Relaxed crystal structures

Rh4Ge3Sb6Te3 (R3), relaxed in r2SCAN:
{"group": "R3", "cell": {"a": 12.907, "c": 7.962}, "sites": [["Rh", "3a", 0, 0, 0.495], ["Rh", "9b", 0.3302, 0.1668, 0.1737], ["Ge", "9b", 0.1636, -0.0017, 0.3298], ["Te", "9b", -0.1647, 0.0164, -0.3276], ["Sb", "9b", 0.0658, -0.199, 0.1321], ["Sb", "9b", -0.0625, 0.23, -0.1217]]}

RhSbTe (Pmn21), relaxed in r2SCAN:
{"group": "Pmn2_1", "cell": {"a": 4.032, "b": 5.345, "c": 6.446}, "sites": [["Rh", "2a", 0, 0.7529, 0], ["Sb", "2a", 0, 0.9719, 0.3642], ["Te", "2a", 0, 0.5396, 0.6289]]}

RhSbTe (Pca21), relaxed in r2SCAN:
{"group": "Pca2_1", "cell": {"a": 6.448, "b": 6.458, "c": 6.442}, "sites": [["Rh", "4a", 1.0033, 0.2466, 0], ["Sb", "4a", 0.6278, 0.8801, 0.629], ["Te", "4a", 0.3752, 0.6271, 0.3765]]}

Rh2IrSb3Te3 (P21), relaxed in r2SCAN:
{"group": "P2_1", "cell": {"a": 6.516, "b": 6.451, "c": 9.98, "beta": 103.73}, "sites": [["Rh", "2a", 0.752, 0, 0.0013], ["Rh", "2a", 0.3643, -0.0001, 0.3275], ["Ir", "2a", 0.8587, 0.4983, 0.3303], ["Sb", "2a", 0.1503, 0.8712, 0.0807], ["Sb", "2a", 0.5291, 0.6369, 0.4142], ["Sb", "2a", 0.706, 0.1264, 0.2497], ["Te", "2a", 0.6546, 0.6243, 0.0824], ["Te", "2a", 0.2126, 0.375, 0.2524], ["Te", "2a", 0.0287, 0.8708, 0.4102]]}

Rh2Sb3P3 (R-3), relaxed in r2SCAN:
{"group": "R-3", "cell": {"a": 12.197, "c": 7.657}, "sites": [["Rh", "3b", 0, 0, 0.5], ["Rh", "9d", "1/3", "1/6", "1/6"], ["P", "18f", 0.1665, -0.0073, 0.3322], ["Sb", "18f", 0.0734, -0.2077, 0.1429]]}

RhSbP (P21/c), relaxed in r2SCAN:
{"group": "P2_1/c", "cell": {"a": 6.204, "b": 6.227, "c": 6.348, "beta": 115.14}, "sites": [["Rh", "4e", 0.2577, -0.0156, 0.2262], ["Sb", "4e", 0.1687, 0.1259, 0.8147], ["P", "4e", 0.3458, 0.6343, 0.1204]]}
